Relaxed structures from a DFT study of Fe on Al's site at the threading screw (c-type) dislocation in AlN (P63mc)

They can include metastable forms and reference structures, such as a clean host or a free molecule. Learned potentials proposed many of the starting structures, and made any amorphous part.

The defect in the dipole's cell (Al335FeN336, charge +1, net moment 4 μB), relaxed in r2SCAN:
672
Lattice="17.0646 -18.8737 2.4891 20.2065 18.8737 -2.4891 0 0 9.9566" pbc="T T T"
N 26.641 11.685 -1.416
N 17.374 11.671 -1.334
N 15.835 14.326 -1.326
N 20.455 11.693 -1.207
N 23.549 11.695 -1.236
N 18.901 14.406 -1.103
N 21.999 14.405 -1.051
Al 14.23 9.878 -1.027
Al 26.669 9.885 -0.87
Al 15.802 7.215 -0.827
Al 17.352 9.878 -0.768
Al 15.795 12.532 -0.831
N 20.438 17.11 -0.796
Al 25.115 7.195 -0.74
Al 20.452 9.887 -0.654
Al 23.559 9.89 -0.689
Al 25.116 12.581 -0.675
Al 17.351 4.5 -0.557
Al 18.902 7.187 -0.648
Al 22.008 7.19 -0.618
Al 18.897 12.582 -0.626
Al 22.005 12.585 -0.575
Al 20.456 4.495 -0.463
Al 23.572 4.495 -0.511
Al 17.333 15.268 -0.518
Al 20.447 15.277 -0.392
Al 18.909 1.806 -0.23
Al 22.021 1.805 -0.216
N 4.909 4.508 -0.11
N 31.165 1.826 0.016
Al 23.543 -0.883 0.121
Al 1.795 0.886 0.087
Al 4.892 0.885 0.087
Al 35.952 0.882 0.138
N 7.977 4.614 0.093
Al 14.126 -0.924 0.198
Al 7.936 0.929 0.246
N 9.333 2.073 0.169
N 32.819 4.507 0.219
Al 26.604 -0.903 0.292
Al 32.767 0.915 0.272
N 9.598 7.206 0.398
Al 15.773 -3.579 0.494
Al 25.083 -3.594 0.533
Al 6.45 3.597 0.478
N 11.155 9.89 0.54
N 11.067 -4.498 0.6
N 11.159 4.5 0.584
N 29.787 -4.514 0.666
Al 11.064 1.499 0.67
N 29.707 4.499 0.701
Al 12.669 -3.526 0.823
Al 29.735 -1.423 0.765
Al 7.977 6.348 0.804
N 12.71 7.201 0.756
Al 26.608 -6.335 0.892
Al 28.101 -3.746 0.945
Al 31.307 3.527 0.914
Al 9.446 3.77 0.878
N 28.188 7.193 0.889
N 14.258 9.895 0.875
N 12.876 1.957 1.037
N 26.632 9.879 1.029
N 7.975 -4.483 1.055
N 31.485 -1.963 1.075
N 14.284 4.55 1.094
N 26.622 4.489 1.142
N 15.819 7.207 1.074
N 17.361 9.898 1.13
N 15.801 12.601 1.064
Al 11.132 -6.28 1.179
N 9.559 -1.734 1.218
Al 11.117 6.299 1.163
N 25.083 7.189 1.156
N 20.449 9.896 1.246
N 23.54 9.897 1.211
N 25.087 12.598 1.227
Al 9.573 -8.984 1.323
Al 29.738 -6.314 1.266
N 4.896 -4.473 1.345
N 28.186 1.747 1.318
N 17.351 4.47 1.343
Al 29.781 6.289 1.292
N 18.903 7.181 1.253
N 21.996 7.184 1.283
Al 12.672 8.991 1.314
N 18.9 12.609 1.273
N 21.993 12.604 1.325
N 20.448 4.471 1.438
N 23.547 4.475 1.391
N 17.338 15.316 1.373
Al 9.564 -3.614 1.509
N 6.422 -1.772 1.525
Al 28.221 8.988 1.471
Al 14.222 11.68 1.469
N 20.44 15.306 1.507
Al 8.015 -6.296 1.552
Al 31.318 -3.688 1.614
N 34.387 -1.745 1.634
N 15.776 1.745 1.577
N 25.078 1.773 1.588
Al 28.206 3.638 1.611
Al 12.706 3.677 1.555
Al 14.237 6.339 1.572
Al 26.66 6.308 1.649
Al 15.788 9 1.618
N 3.34 -1.767 1.667
N 18.889 1.765 1.671
N 21.996 1.768 1.685
Al 25.103 8.988 1.722
Al 17.338 11.685 1.743
Al 26.65 11.656 1.666
Al 15.76 14.384 1.728
Al 17.336 6.292 1.811
Al 18.894 8.986 1.798
Al 22 8.99 1.835
Al 23.551 11.686 1.842
Al 6.465 -3.607 1.914
Al 15.775 3.603 1.912
Al 20.446 6.291 1.914
Al 23.553 6.296 1.867
Al 20.444 11.687 1.869
N 17.313 -0.932 1.991
N 20.44 -0.925 1.985
N 23.552 -0.93 2.026
N 1.787 0.926 1.988
N 4.893 0.932 1.993
N 35.936 0.932 2.033
Al 25.107 3.613 1.978
Al 18.877 14.384 1.973
Al 21.995 14.38 2.026
Al 3.353 -3.598 2.074
N 14.102 -0.978 2.118
N 7.94 0.943 2.111
Al 18.887 3.598 2.076
Al 21.997 3.6 2.096
Al 7.877 -0.884 2.221
N 26.617 -0.942 2.164
Al 10.666 -0.715 2.203
Al 14.142 0.943 2.184
N 32.734 0.972 2.193
N 18.86 -14.375 2.33
N 18.88 -3.611 2.261
N 21.997 -3.611 2.282
Al 4.887 -0.909 2.334
Al 32.771 -0.946 2.257
Al 29.331 0.747 2.271
Al 17.322 0.908 2.336
Al 26.535 0.897 2.292
Al 20.427 17.07 2.274
N 15.736 -14.374 2.426
N 20.434 -6.293 2.44
N 15.758 -3.618 2.389
N 25.108 -3.616 2.436
Al 1.791 -0.907 2.375
Al 35.947 -0.908 2.377
Al 20.436 0.908 2.372
Al 23.53 0.911 2.369
N 10.972 1.002 2.433
N 6.468 3.623 2.384
N 17.311 -11.687 2.514
N 20.424 -11.678 2.483
N 18.874 -8.988 2.519
N 17.322 -6.298 2.492
N 23.55 -6.298 2.539
N 29.633 -0.976 2.534
N 23.522 -11.644 2.602
N 15.765 -9 2.633
N 21.982 -8.976 2.553
N 14.196 -11.676 2.695
N 25.102 -8.991 2.734
N 14.209 -6.337 2.691
N 12.639 -3.68 2.728
Al 15.747 -1.768 2.728
Al 18.877 -1.782 2.666
Al 21.988 -1.782 2.687
Al 3.346 1.784 2.672
N 9.55 3.698 2.737
N 8.023 6.328 2.704
N 26.653 -6.315 2.791
N 28.185 -3.668 2.811
Al 25.078 -1.784 2.813
Al 6.429 1.787 2.772
Al 34.389 1.772 2.788
N 31.285 3.68 2.818
Al 17.312 -15.292 2.875
Al 20.417 -15.293 2.853
N 12.641 -8.989 2.888
Al 20.433 -4.477 2.915
Al 14.206 -15.291 3.048
Al 18.874 -12.595 3.032
N 11.074 -11.676 3.002
Al 17.332 -4.478 2.967
Al 23.535 -4.483 3.005
Al 9.488 1.852 3.043
Al 4.904 4.487 2.965
Al 15.772 -12.593 3.136
Al 21.969 -12.586 3.078
Al 17.333 -9.896 3.144
Al 20.427 -9.886 3.107
Al 18.883 -7.183 3.071
Al 21.978 -7.176 3.099
N 11.083 -6.299 3.081
Al 28.139 -1.834 3.117
N 11.159 6.277 3.064
Al 23.515 -9.869 3.222
N 9.533 -8.987 3.221
Al 15.792 -7.202 3.194
N 29.776 -6.282 3.166
Al 14.244 -4.535 3.176
Al 7.974 4.523 3.224
N 29.736 6.304 3.192
N 12.71 8.971 3.214
Al 14.229 -9.886 3.327
Al 25.073 -7.196 3.279
Al 26.607 -4.515 3.289
Al 12.727 -1.956 3.313
Al 32.892 4.542 3.26
Al 12.668 -12.58 3.384
N 9.42 -3.721 3.379
Al 31.389 1.964 3.399
N 28.191 8.993 3.372
N 14.265 11.67 3.366
Al 26.632 -9.881 3.472
Al 12.679 -7.197 3.478
N 7.954 -6.327 3.452
N 31.287 -3.522 3.511
N 12.673 3.523 3.453
N 28.078 3.728 3.479
N 14.252 6.271 3.466
N 26.61 6.334 3.549
Al 9.564 7.19 3.469
N 15.81 8.974 3.516
Al 11.122 -9.889 3.627
Al 28.183 -7.194 3.582
N 25.08 8.997 3.622
Al 11.123 9.882 3.62
N 17.367 11.677 3.64
N 26.632 11.674 3.567
N 15.835 14.372 3.613
Al 11.1 -4.508 3.665
Al 11.074 4.494 3.682
N 17.352 6.266 3.71
N 18.907 8.974 3.697
N 21.997 8.984 3.737
N 23.545 11.701 3.743
Al 9.566 -7.203 3.838
Al 29.703 -4.506 3.757
N 6.422 -3.575 3.824
N 10.961 -1.374 3.797
N 15.792 3.561 3.803
Al 29.754 4.523 3.767
N 20.449 6.271 3.814
N 23.538 6.278 3.769
Al 12.663 7.185 3.846
N 20.453 11.693 3.771
N 29.619 1.38 3.869
N 25.08 3.576 3.887
N 18.901 14.402 3.876
N 22.001 14.407 3.927
N 3.331 -3.57 3.973
N 18.893 3.57 3.974
N 21.99 3.571 3.995
Al 28.217 7.211 3.959
Al 14.227 9.875 3.954
N 7.896 -0.867 4.068
N 14.133 0.865 4.099
N 26.571 0.875 4.15
Al 14.201 4.484 4.147
Al 26.66 9.882 4.112
Al 15.792 12.559 4.126
Al 7.964 -4.59 4.171
Al 9.283 -2.052 4.204
N 4.87 -0.876 4.233
N 32.723 -0.871 4.18
N 17.319 0.875 4.229
Al 15.778 7.185 4.151
Al 25.09 7.223 4.241
Al 17.341 9.876 4.205
N 20.453 17.109 4.175
Al 31.046 -1.768 4.283
N 1.777 -0.878 4.274
N 35.925 -0.875 4.271
N 20.438 0.879 4.271
N 23.533 0.877 4.269
Al 12.467 1.764 4.255
Al 27.952 2.066 4.294
Al 26.61 4.6 4.253
Al 18.888 7.184 4.328
Al 20.445 9.887 4.323
Al 23.55 9.9 4.29
Al 25.114 12.586 4.303
Al 4.895 -4.5 4.423
Al 17.318 4.49 4.418
Al 21.995 7.195 4.361
Al 18.894 12.579 4.351
Al 22.002 12.588 4.403
Al 20.437 4.495 4.515
Al 23.541 4.505 4.469
Al 17.34 15.267 4.457
N 15.814 -1.824 4.623
N 18.907 -1.81 4.566
N 22.027 -1.808 4.588
N 3.37 1.81 4.573
Al 15.714 1.8 4.597
Al 20.452 15.277 4.583
Al 6.425 -1.806 4.662
N 25.175 -1.803 4.716
Al 34.331 -1.802 4.658
N 6.509 1.809 4.673
Al 18.869 1.805 4.741
Al 25.071 1.815 4.716
N 34.435 1.825 4.684
N 17.305 -15.26 4.775
N 20.42 -15.261 4.754
N 20.454 -4.495 4.816
Al 3.336 -1.806 4.75
Al 21.984 1.808 4.768
N 14.187 -15.256 4.943
N 18.874 -12.577 4.932
N 17.34 -4.505 4.867
N 23.58 -4.495 4.908
N 9.691 1.857 4.899
N 4.934 4.5 4.868
N 15.758 -12.574 5.036
N 21.985 -12.568 4.979
N 17.33 -9.895 5.044
N 20.438 -9.881 5.008
N 18.89 -7.192 4.972
N 22.003 -7.183 5
N 28.372 -1.841 4.992
N 23.546 -9.871 5.121
N 15.791 -7.225 5.093
N 14.271 -4.612 5.072
N 12.915 -2.072 5.146
Al 17.357 -0.884 5.063
Al 20.456 -0.884 5.062
Al 23.573 -0.881 5.107
Al 1.813 0.886 5.066
Al 4.928 0.882 5.076
Al 35.988 0.885 5.105
N 8.054 4.515 5.114
Al 17.305 -17.089 5.179
N 14.21 -9.875 5.225
N 25.118 -7.196 5.177
N 26.702 -4.508 5.182
Al 14.312 -0.928 5.223
Al 26.763 -0.905 5.236
Al 8.122 0.923 5.176
N 31.554 2.073 5.24
N 32.902 4.615 5.158
N 12.649 -12.537 5.275
Al 18.897 -3.578 5.34
Al 32.952 0.93 5.306
Al 18.871 -14.393 5.408
N 26.669 -9.888 5.371
N 12.65 -7.202 5.38
Al 22.002 -3.578 5.359
N 9.61 7.193 5.367
Al 15.769 -14.392 5.504
N 11.091 -9.884 5.527
N 28.235 -7.204 5.481
Al 20.439 -6.275 5.519
Al 15.798 -3.595 5.455
Al 25.111 -3.579 5.524
Al 6.474 3.58 5.472
N 11.157 9.88 5.52
Al 17.332 -11.694 5.592
Al 20.426 -11.686 5.561
Al 18.885 -8.984 5.596
Al 21.979 -8.974 5.633
Al 17.344 -6.285 5.566
Al 23.542 -6.278 5.619
N 11.088 -4.498 5.565
Al 11.183 -1.498 5.649
N 11.179 4.497 5.575
Al 23.513 -11.669 5.69
Al 15.798 -9 5.712
N 9.537 -7.196 5.739
N 29.812 -4.515 5.653
Al 29.862 1.447 5.698
N 29.736 4.512 5.666
N 12.706 7.186 5.742
Al 14.236 -11.67 5.768
Al 25.083 -8.987 5.812
Al 14.271 -6.345 5.784
Al 9.578 3.526 5.8
Al 8.017 6.292 5.775
Al 26.644 -6.294 5.864
Al 12.802 -3.768 5.857
Al 28.22 -3.546 5.877
N 28.188 7.209 5.86
N 14.261 9.876 5.852
Al 12.68 -8.989 5.966
N 9.371 -1.956 6.016
Al 31.441 3.773 5.951
N 14.271 4.481 6.03
N 15.813 7.183 6.047
N 26.643 9.902 6.012
N 15.837 12.545 6.027
Al 11.126 -11.671 6.087
Al 11.13 -6.296 6.145
N 7.962 -4.547 6.075
N 28.079 1.938 6.126
N 25.083 7.208 6.142
N 17.368 9.874 6.105
N 12.687 1.733 6.195
N 26.623 4.542 6.157
Al 11.114 6.279 6.154
N 18.906 7.175 6.229
N 20.454 9.892 6.225
N 23.543 9.905 6.191
N 25.1 12.609 6.203
Al 9.574 -8.985 6.298
Al 29.737 -6.302 6.254
N 4.894 -4.467 6.323
N 31.335 -1.777 6.262
N 17.351 4.472 6.321
Al 29.78 6.313 6.259
N 21.999 7.183 6.262
Al 12.674 8.978 6.293
N 18.911 12.597 6.253
N 22.002 12.605 6.303
N 20.454 4.469 6.416
N 23.552 4.471 6.37
Al 14.237 11.658 6.437
N 17.367 15.301 6.366
Al 9.541 -3.675 6.536
Al 31.314 -3.661 6.548
N 15.824 1.772 6.502
Al 12.683 3.613 6.485
Al 14.232 6.293 6.526
Al 28.228 9.003 6.45
N 20.46 15.305 6.483
Al 8.009 -6.336 6.554
N 34.424 -1.765 6.561
N 6.471 -1.744 6.558
N 25.136 1.75 6.613
N 18.907 1.768 6.643
Al 28.207 3.687 6.624
Al 26.661 6.342 6.648
Al 15.789 8.98 6.591
Al 26.674 11.691 6.644
N 3.356 -1.763 6.651
N 22.017 1.766 6.67
Al 25.109 9.006 6.704
Al 17.359 11.651 6.722
Al 15.835 14.28 6.728
Al 17.339 6.29 6.789
Al 23.558 6.297 6.846
Al 18.901 8.976 6.776
Al 22.006 8.99 6.814
Al 20.455 11.682 6.848
Al 23.563 11.693 6.82
Al 6.47 -3.601 6.893
Al 15.782 3.606 6.89
Al 20.45 6.288 6.893
N 17.356 -0.931 6.969
N 20.464 -0.925 6.963
N 23.587 -0.93 7.003
N 1.811 0.927 6.967
N 4.936 0.934 6.972
N 35.973 0.933 7.011
Al 25.12 3.61 6.958
Al 18.907 14.372 6.953
Al 22.014 14.381 7.004
N 17.318 -17.061 7.078
Al 3.357 -3.595 7.056
N 26.777 -0.965 7.149
N 14.308 -0.943 7.088
Fe 30.059 -0.78 7.089
N 8.146 0.978 7.097
Al 18.894 3.599 7.051
Al 22.006 3.599 7.077
N 18.895 -3.611 7.241
Al 8.105 -0.943 7.165
Al 11.579 0.716 7.18
Al 14.369 0.884 7.197
N 32.921 0.949 7.172
Al 26.75 0.951 7.243
N 18.876 -14.375 7.309
N 22.01 -3.611 7.259
Al 4.924 -0.906 7.316
Al 32.97 -0.875 7.27
Al 35.98 -0.908 7.349
Al 17.36 0.909 7.31
Al 20.469 17.068 7.258
N 15.762 -14.364 7.404
N 20.443 -6.296 7.419
N 15.781 -3.621 7.362
N 25.129 -3.613 7.42
N 11.275 -1.001 7.411
Al 1.809 -0.907 7.353
Al 20.456 0.909 7.35
Al 23.572 0.911 7.351
N 6.489 3.619 7.368
N 17.323 -11.682 7.492
N 20.436 -11.682 7.462
N 18.882 -8.989 7.498
N 21.993 -8.984 7.532
N 17.332 -6.301 7.468
N 23.558 -6.298 7.519
N 29.868 0.939 7.532
N 23.546 -11.675 7.586
N 15.776 -8.989 7.612
Al 18.903 -1.782 7.648
Al 3.371 1.784 7.647
N 14.221 -11.642 7.668
N 25.107 -8.999 7.71
N 14.226 -6.324 7.685
N 12.697 -3.697 7.716
Al 15.819 -1.785 7.749
Al 22.01 -1.782 7.663
Al 6.5 1.769 7.707
N 9.607 3.68 7.706
N 8.036 6.336 7.667
Al 20.433 -15.295 7.831
N 26.665 -6.331 7.757
N 28.237 -3.671 7.779
Al 25.127 -1.769 7.757
Al 34.451 1.79 7.809
N 31.324 3.673 7.812
Al 17.329 -15.291 7.854
N 12.647 -8.978 7.866
Al 17.346 -4.483 7.942
Al 20.444 -4.479 7.894
Al 4.915 4.479 7.946
Al 14.232 -15.272 8.01
Al 18.883 -12.595 8.011
N 11.089 -11.659 7.99
Al 18.89 -7.185 8.049
N 11.088 -6.274 8.046
Al 23.546 -4.48 7.985
Al 12.759 -1.851 8.021
Al 15.784 -12.583 8.111
Al 21.981 -12.595 8.059
Al 17.34 -9.893 8.124
Al 20.433 -9.889 8.086
Al 21.985 -7.181 8.077
Al 31.396 1.838 8.115
N 11.162 6.297 8.055
Al 23.527 -9.888 8.198
N 9.538 -8.966 8.2
Al 15.803 -7.196 8.181
Al 25.079 -7.203 8.25
N 29.781 -6.308 8.154
Al 14.274 -4.52 8.203
Al 26.63 -4.533 8.226
Al 8.002 4.535 8.153
N 29.738 6.279 8.16
N 12.712 8.982 8.192
Al 14.241 -9.866 8.307
Al 28.118 -1.927 8.28
Al 9.52 1.956 8.292
Al 32.911 4.518 8.285
N 14.267 11.668 8.338
Al 12.709 -12.523 8.37
Al 26.634 -9.895 8.448
N 7.995 -6.269 8.449
N 31.421 -3.714 8.424
N 9.574 -3.521 8.434
N 12.826 3.721 8.355
N 14.292 6.326 8.427
N 28.195 8.981 8.35
Al 12.684 -7.185 8.451
N 28.219 3.524 8.523
N 26.649 6.275 8.543
Al 9.566 7.193 8.453
N 15.822 8.991 8.492
Al 11.126 -9.872 8.608
Al 28.185 -7.206 8.565
Al 11.146 4.507 8.641
N 25.095 8.983 8.602
Al 11.121 9.878 8.598
Al 11.173 -4.492 8.662
Al 29.761 -4.53 8.724
N 17.366 6.275 8.692
N 23.552 6.269 8.745
N 18.915 8.974 8.678
N 22.004 8.981 8.715
Al 9.584 -7.182 8.829
N 6.454 -3.559 8.784
N 29.909 -1.25 8.776
N 11.285 1.374 8.775
N 15.824 3.574 8.8
N 25.11 3.562 8.849
Al 29.813 4.504 8.766
N 20.46 6.27 8.793
Al 12.68 7.199 8.812
Al 28.231 7.196 8.948
N 3.353 -3.569 8.954
N 14.35 0.867 9.045
N 18.915 3.571 8.95
N 22.012 3.57 8.975
Al 8.045 -4.482 9.129
N 8.113 -0.863 9.08
N 32.965 -0.865 9.114
Al 14.283 4.589 9.146
Al 31.594 -2.05 9.219
Al 9.778 -1.763 9.236
N 4.929 -0.874 9.209
N 35.988 -0.875 9.249
N 17.376 0.876 9.209
N 20.468 0.879 9.249
N 23.586 0.875 9.245
N 26.763 0.862 9.154
Al 12.963 2.051 9.181
Al 26.686 4.497 9.215
N 1.81 -0.878 9.252
Al 4.927 -4.488 9.399
Al 28.386 1.796 9.355
N 18.881 -1.808 9.549
N 3.343 1.812 9.546
Al 6.532 -1.799 9.578
N 22.004 -1.809 9.563
N 6.434 1.826 9.603
Al 15.821 1.806 9.638
Al 25.168 1.807 9.641
N 20.432 -15.26 9.731
Al 3.377 -1.803 9.721
N 15.739 -1.809 9.65
N 25.111 -1.817 9.655
Al 34.447 -1.809 9.692
N 34.357 1.809 9.711
N 17.317 -15.259 9.755
N 17.315 -4.497 9.846
N 20.439 -4.495 9.794
N 14.204 -15.252 9.915
N 18.876 -12.575 9.911
N 23.555 -4.503 9.885
N 12.556 -1.857 9.878
N 15.761 -12.568 10.012
N 21.988 -12.574 9.959
N 17.322 -9.885 10.024
N 20.433 -9.882 9.986
N 18.878 -7.188 9.951
N 21.992 -7.186 9.977
Al 20.439 -0.885 10.041
N 23.54 -9.878 10.096
N 15.766 -7.196 10.078
N 25.096 -7.219 10.15
N 26.631 -4.587 10.125
N 14.193 -4.515 10.094
N 28.062 -2.025 10.145
Al 17.321 -0.881 10.053
Al 17.328 -17.089 10.16
N 14.205 -9.874 10.207
N 12.657 -12.554 10.271
N 26.665 -9.889 10.35
N 12.636 -7.194 10.35
Al 18.881 -3.577 10.318
Al 21.986 -3.579 10.338
Al 18.879 -14.392 10.386
Al 15.778 -14.385 10.479
Al 20.427 -11.687 10.539
N 11.089 -9.886 10.506
N 28.222 -7.208 10.466
Al 17.332 -6.277 10.549
Al 20.431 -6.275 10.497
Al 17.331 -11.688 10.57
Al 18.881 -8.982 10.575
Al 21.975 -8.977 10.609
Al 23.53 -6.285 10.594
Al 23.517 -11.673 10.659
Al 15.786 -8.984 10.693
N 9.54 -7.19 10.726
Al 14.238 -11.67 10.755
Al 25.073 -8.999 10.789
Al 14.229 -6.292 10.756
Al 12.676 -8.981 10.944
Al 11.125 -11.677 11.061
N 17.291 -17.063 12.061
